Relaxed structures: I4/mmm SnF4(001) on P-4m2 InGaAs2(001) [zincblende (100)]

2 cells of SnF4(001) on 2 of InGaAs2(001), with [1-10] along [110]; the film is strained by +1.6% and +1.6% in the plane and −0.2% along its normal. The learned potential PET-MAD placed the film on the substrate, for up to three pairs of terminations. DFT then relaxed up to 6 Å on each side of the interface, with the rest of the substrate held and the rest of the film rigid, and the same atoms of each slab alone.

The interface (16 As, 40 F, 8 Ga, 8 In and 10 Sn atoms), relaxed in r2SCAN+rVV10:
82
Lattice="4.1287 4.1287 0 -4.1287 4.1287 0 0 0 56" pbc="T T F"
In 0 0.005 6.899
As 0.001 2.473 7.149
As 0.002 5.793 7.15
Ga -2.065 2.064 8.599
Ga 2.063 2.063 8.6
As -2.076 4.127 9.997
As 2.077 4.128 9.996
In 0 0 11.594
In 0 4.129 11.594
As 0 2.064 13.196
As 0 6.193 13.196
Ga -2.064 2.064 14.559
Ga 2.064 2.064 14.559
As -2.064 4.129 15.921
As 2.064 4.129 15.921
In 0 0 17.523
In 0 4.129 17.523
As 0 2.064 19.125
As 0 6.193 19.125
Ga -2.064 2.064 20.488
Ga 2.064 2.064 20.488
As -2.064 4.129 21.851
As 2.064 4.129 21.851
In 0 0 23.452
In 0 4.129 23.452
As -0.001 2.082 25.037
As -0.001 6.176 25.037
Ga -2.065 2.065 26.445
Ga 2.063 2.064 26.445
As -2.441 4.129 27.841
As 2.44 4.129 27.841
In -0.001 4.13 28.53
F 0 2.294 29.986
F -0.003 5.968 29.985
F 4.125 4.131 31.676
F 2.062 2.068 31.785
F 2.062 6.195 31.788
Sn -0.002 2.059 31.935
F -0.001 4.131 31.899
Sn -0.003 6.203 31.934
F -0.002 2.021 33.833
F -2.07 4.135 33.782
F 2.062 4.133 33.782
F -0.003 6.242 33.832
F -0.004 0.005 35.685
F -2.068 2.07 35.685
F 2.06 2.07 35.685
Sn -2.068 4.134 35.685
F -0.004 4.134 35.685
Sn 2.06 4.134 35.685
F -0.004 2.07 37.584
F -2.068 4.134 37.582
F 2.06 4.134 37.582
F -0.004 6.198 37.584
F -0.004 0.005 39.481
F -2.068 2.07 39.481
Sn -0.004 2.07 39.481
F 2.06 2.07 39.481
F -0.004 4.134 39.481
Sn -0.004 6.198 39.481
F -0.004 2.07 41.377
F -2.068 4.134 41.38
F 2.06 4.134 41.38
F -0.004 6.198 41.377
F -0.004 0.005 43.277
F -2.068 2.07 43.277
F 2.06 2.07 43.277
Sn -2.068 4.134 43.277
F -0.004 4.134 43.277
Sn 2.06 4.134 43.277
F -2.072 4.135 45.164
F 2.057 4.135 45.164
F -0.009 2.072 45.303
F -0.009 6.201 45.303
Sn -0.008 2.066 47.189
F 2.055 2.067 47.202
F -0.008 4.132 47.202
F 4.12 4.132 47.202
Sn -0.008 6.195 47.189
F 2.055 6.196 47.202
F -0.013 2.07 49.063
F -0.013 6.199 49.063

The strained slab of I4/mmm SnF4(001) alone (40 F and 10 Sn atoms), relaxed in r2SCAN+rVV10:
50
Lattice="4.1287 4.1287 0 -4.1287 4.1287 0 0 0 33.6" pbc="T T F"
F -0.002 2.068 7.262
F -0.002 6.198 7.263
F -0.003 0.005 9.115
F -2.066 2.068 9.114
Sn -0.002 2.069 9.131
F 2.062 2.069 9.114
F -0.003 4.134 9.116
Sn -0.002 6.198 9.132
F 0 2.071 11.016
F -0.001 6.2 11.017
F -2.067 4.135 11.12
F 2.061 4.135 11.12
F 0.001 0.007 13.005
F -2.063 2.072 13.005
F 2.065 2.072 13.005
Sn -2.063 4.136 13.005
F 0.001 4.136 13.005
Sn 2.065 4.136 13.005
F 0.001 2.072 14.905
F -2.063 4.136 14.902
F 2.065 4.136 14.902
F 0.001 6.2 14.905
F 0.001 0.007 16.801
F -2.063 2.072 16.801
Sn 0.001 2.072 16.801
F 2.065 2.072 16.801
F 0.001 4.136 16.801
Sn 0.001 6.2 16.801
F 0.001 2.072 18.698
F -2.063 4.136 18.701
F 2.065 4.136 18.701
F 0.001 6.2 18.698
F 0.001 0.007 20.597
F -2.063 2.072 20.597
F 2.065 2.072 20.597
Sn -2.063 4.136 20.597
F 0.001 4.136 20.597
Sn 2.065 4.136 20.597
F -2.067 4.137 22.485
F 2.062 4.137 22.485
F -0.005 2.074 22.623
F -0.005 6.203 22.623
F -0.004 0.006 24.522
F -2.069 2.07 24.522
Sn -0.003 2.068 24.509
F 2.06 2.07 24.522
F -0.004 4.134 24.522
Sn -0.003 6.197 24.509
F -0.008 2.072 26.383
F -0.008 6.2 26.383

The interface (16 As, 40 F, 8 Ga, 8 In and 10 Sn atoms), relaxed in r2SCAN+rVV10:
82
Lattice="4.1287 4.1287 0 -4.1287 4.1287 0 0 0 56" pbc="T T F"
As -2.066 3.893 7.021
As 2.061 4.356 7.02
Ga -2.064 6.188 6.989
In -0.003 4.122 8.711
In -0.003 8.253 8.708
As -0.003 2.058 10.329
As 0.005 6.189 10.329
Ga -2.064 2.064 11.683
Ga 2.064 2.064 11.683
As -2.064 4.129 13.045
As 2.064 4.129 13.045
In 0 0 14.647
In 0 4.129 14.647
As 0 2.064 16.249
As 0 6.193 16.249
Ga -2.064 2.064 17.612
Ga 2.064 2.064 17.612
As -2.064 4.129 18.974
As 2.064 4.129 18.974
In 0 0 20.576
In 0 4.129 20.576
As 0 2.064 22.178
As 0 6.193 22.178
Ga -2.064 2.064 23.541
Ga 2.064 2.064 23.541
As -2.064 4.123 24.886
As 2.065 4.134 24.886
In -4.128 4.128 26.537
In 0 4.128 26.537
As 0.253 2.063 28.164
As -0.251 6.192 28.164
Ga -2.063 2.063 28.542
F -2.063 3.825 29.893
F 2.067 4.429 29.894
F -2.061 6.19 31.563
F -4.126 4.125 31.69
F 0.003 4.126 31.692
Sn -2.061 4.129 31.826
Sn 2.068 4.122 31.827
F -2.059 2.061 31.859
F 0.007 2.06 33.694
F 2.071 4.057 33.723
F -2.059 4.192 33.722
F 0.006 6.19 33.695
F -2.058 2.061 35.595
Sn 0.006 2.061 35.595
F -4.123 4.125 35.595
F 0.006 4.125 35.595
F -2.058 6.189 35.595
Sn 0.006 6.189 35.595
F 0.006 2.061 37.491
F -2.058 4.125 37.494
F 2.07 4.125 37.494
F 0.006 6.189 37.491
F -2.058 2.061 39.39
F -4.123 4.125 39.39
Sn -2.058 4.125 39.39
F 0.006 4.125 39.39
Sn 2.07 4.125 39.39
F -2.058 6.189 39.39
F 0.006 2.061 41.29
F -2.058 4.125 41.287
F 2.07 4.125 41.287
F 0.006 6.189 41.29
F -2.058 2.061 43.186
Sn 0.006 2.061 43.186
F -4.123 4.125 43.186
F 0.006 4.125 43.186
F -2.058 6.189 43.186
Sn 0.006 6.189 43.186
F 0.003 2.061 45.074
F 0.003 6.19 45.074
F -2.064 4.128 45.212
F 2.065 4.128 45.212
Sn -2.063 4.122 47.098
F 0.001 4.123 47.111
Sn 2.066 4.122 47.098
F -2.063 6.188 47.111
F 2.066 6.188 47.111
F 0.001 8.252 47.111
F -2.067 4.125 48.972
F 2.061 4.125 48.972
